Relaxed structures: R-3c NaNO3(10-14) on I-42d CuGaS2(110)

2 cells of NaNO3(10-14) on 2 of CuGaS2(110), with [20-2-1] along [1-10]; the film is strained by +3.9% and −4.8% in the plane and +1.4% along its normal. The learned potential PET-MAD placed the film on the substrate, for up to three pairs of terminations. DFT then relaxed up to 6 Å on each side of the interface, with the rest of the substrate held and the rest of the film rigid, and the same atoms of each slab alone.

The interface (Cu24Ga24N28Na28O84S48), relaxed in r2SCAN+rVV10:
236
Lattice="4.3727 6.0972 0 -8.5019 6.0972 0 0 0 56" pbc="T T F"
S -3.189 2.337 6.751
S -5.254 8.434 6.751
S -7.486 5.406 7.076
S -1.048 5.406 7.076
Cu -1.369 3.237 7.605
Ga -5.573 6.471 7.596
Ga 0.864 6.471 7.596
Cu -3.434 9.334 7.605
Cu -6.149 8.968 8.773
Cu 0.289 8.968 8.773
Ga -2.126 6.092 8.948
Ga 4.312 6.092 8.948
S 0.088 2.283 8.984
S -4.242 5.25 8.951
S 2.195 5.25 8.951
S -1.976 8.38 8.984
S -3.174 2.287 10.817
Ga -1.013 3.061 10.827
S -7.455 5.346 10.835
S -1.018 5.346 10.835
Cu -5.294 6.093 10.813
Cu 1.143 6.093 10.813
S -5.239 8.384 10.817
Ga -3.078 9.158 10.827
Cu 0 0 12.704
S 0.029 2.285 12.705
Ga -4.251 3.049 12.704
Ga 2.186 3.049 12.704
S -4.22 5.337 12.702
S 2.218 5.337 12.702
Cu -2.065 6.097 12.704
S -2.035 8.382 12.705
S -3.187 2.288 14.581
Cu -1.032 3.049 14.579
S -1.003 5.334 14.578
Ga -5.283 6.097 14.579
Ga 1.154 6.097 14.579
S -5.252 8.385 14.581
Cu -3.097 9.146 14.579
S -3.067 11.431 14.578
Ga 0 0 16.455
S 0.031 2.288 16.453
Cu -4.251 3.049 16.455
Cu 2.186 3.049 16.455
S -4.221 5.334 16.457
S 2.216 5.334 16.457
Ga -2.065 6.097 16.455
S -2.033 8.385 16.453
Ga -1.032 3.049 18.331
S -7.438 5.337 18.333
S -1.001 5.337 18.333
Cu -5.283 6.097 18.331
Cu 1.154 6.097 18.331
S -5.254 8.382 18.329
S 1.183 8.382 18.329
Ga -3.097 9.146 18.331
Cu 0 0 20.207
S 0.029 2.285 20.208
Ga -4.251 3.049 20.207
Ga 2.186 3.049 20.207
S -4.22 5.337 20.205
S 2.218 5.337 20.205
Cu -2.065 6.097 20.207
S -2.035 8.382 20.208
S -3.187 2.288 22.084
Cu -1.032 3.049 22.082
S -1.003 5.334 22.081
Ga -5.283 6.097 22.082
Ga 1.154 6.097 22.082
S -5.252 8.385 22.084
Cu -3.097 9.146 22.082
S -3.067 11.431 22.081
S 0.03 2.276 23.948
Cu 0.084 9.145 23.939
S -4.223 5.329 23.957
S 2.216 5.319 23.963
Ga -2.067 6.099 23.952
S -2.066 8.386 23.974
Cu -6.313 9.127 23.982
Ga -4.13 12.18 23.956
Ga -1.085 3.041 25.802
S -7.402 5.318 25.82
S -0.966 5.322 25.809
S 1.154 8.34 25.797
Cu -5.234 6.062 25.871
Cu 1.217 6.055 25.895
S -5.266 8.348 25.88
Ga -3.111 9.131 25.888
Cu -2.412 6.161 27.27
Cu 4.032 6.187 27.255
Ga -4.346 3.18 27.522
Ga 1.99 3.226 27.506
S -0.064 2.278 27.687
S -2.036 8.33 27.748
S -4.369 5.352 27.836
S 2.097 5.38 27.877
O 1.072 8.435 29.12
O -6.232 8.646 29.528
O -3.146 11.108 29.766
O -1.999 5.502 30.023
N -3.305 2.911 30.266
Na -0.019 2.962 30.432
O -4.275 8.345 30.427
N -5.329 8.993 30.369
Na -4.258 6.02 30.475
Na 2.2 6.131 30.504
Na -2.111 9.112 30.471
O -4.233 3.655 30.593
O 0.066 5.261 30.638
N -0.985 5.946 30.585
N -7.479 5.972 30.552
O 0.037 0.642 30.68
O -2.355 2.68 31.035
O -0.994 7.098 31.105
O -5.538 9.958 31.122
O -6.446 6.192 31.241
O 0.667 2.808 32.675
O -3.435 5.87 32.67
O -2.428 9.692 32.714
O 1.864 6.522 32.79
Na -2.613 3.748 33.385
N -3.552 6.854 33.441
Na -0.405 6.867 33.434
O -4.578 7.565 33.391
Na -4.697 9.896 33.427
N 0.606 3.789 33.456
O -0.402 4.528 33.456
N 2.819 6.835 33.536
Na -6.834 6.882 33.451
O -0.47 9.19 33.511
N -1.467 9.946 33.48
O 3.835 6.11 33.59
O -1.625 1.776 34.229
O 1.559 4.015 34.234
O -5.879 4.857 34.216
O -2.636 7.119 34.246
O -2.921 4.464 35.696
O 0.353 6.842 35.658
O -7.173 7.513 35.696
O -3.898 9.891 35.658
O -0.898 4.084 36.368
N -1.943 4.75 36.436
O -5.149 7.133 36.368
N -6.194 7.799 36.436
Na -0.883 1.696 36.455
Na -5.134 4.745 36.455
Na 1.304 4.748 36.455
O 3.507 5.411 36.526
Na -2.947 7.796 36.455
N 0.299 7.791 36.466
O -0.744 8.46 36.526
N -3.952 10.84 36.466
O -1.996 5.702 37.249
O 1.27 8.083 37.209
O -6.247 8.751 37.249
O -2.981 11.131 37.209
O -0.109 1.709 38.642
O -4.36 4.758 38.642
O 0.989 5.429 38.679
O -3.262 8.477 38.679
Na -3.41 2.663 39.439
N -0.163 2.659 39.45
O 3.013 5.049 39.352
Na -7.661 5.712 39.439
N -4.414 5.707 39.45
Na -1.224 5.71 39.438
N 1.967 5.715 39.419
O -1.238 8.097 39.352
Na -5.475 8.758 39.438
N -2.284 8.764 39.419
O -1.206 3.327 39.51
O -5.457 6.375 39.51
O 0.808 2.95 40.193
O -3.443 5.999 40.193
O 1.915 6.667 40.233
O -2.336 9.715 40.233
O -0.45 5.723 41.626
O -4.701 8.771 41.626
O -3.724 3.345 41.663
O -7.975 6.393 41.663
O -1.701 2.965 42.336
O -5.952 6.013 42.336
N -2.746 3.631 42.403
Na 0.501 3.628 42.423
N -6.997 6.68 42.403
Na -3.75 6.677 42.423
N -0.504 6.672 42.433
Na 2.687 6.674 42.422
N -4.755 9.72 42.433
Na -1.565 9.723 42.422
O 2.704 4.291 42.494
O -1.546 7.34 42.494
O -2.799 4.583 43.217
O 0.467 6.963 43.177
O -7.05 7.631 43.217
O -3.784 10.012 43.177
O 0.196 4.319 44.653
O 3.419 6.606 44.661
O -4.055 7.367 44.653
O -0.832 9.655 44.661
N -1.006 1.494 45.428
O -2.011 2.235 45.427
N -5.257 4.543 45.428
Na -2.044 4.566 45.447
N 1.135 4.578 45.436
O -6.263 5.284 45.427
Na -6.295 7.614 45.447
N -3.116 7.626 45.436
Na 0.131 7.624 45.431
Na -4.12 10.673 45.431
O 2.148 3.85 45.467
O -2.103 6.899 45.467
O -0.05 1.733 46.197
O -4.301 4.782 46.197
O 1.052 5.571 46.192
O -3.198 8.619 46.192
O -1.396 4.506 47.7
O -5.647 7.554 47.7
O -0.128 8.212 47.688
O -4.379 11.26 47.688
Na -0.316 2.499 48.401
Na -4.567 5.547 48.401
Na 1.877 5.544 48.389
Na -2.374 8.592 48.389
N -1.354 5.474 48.503
N -5.606 8.523 48.503
N 0.77 8.559 48.498
N -3.481 11.608 48.498
O 1.915 3.204 48.578
O -2.336 6.252 48.578
O 1.825 7.884 48.573
O -2.425 10.933 48.573
O -3.768 3.455 49.218
O -0.358 5.644 49.218
O -8.019 6.504 49.218
O -4.609 8.693 49.218
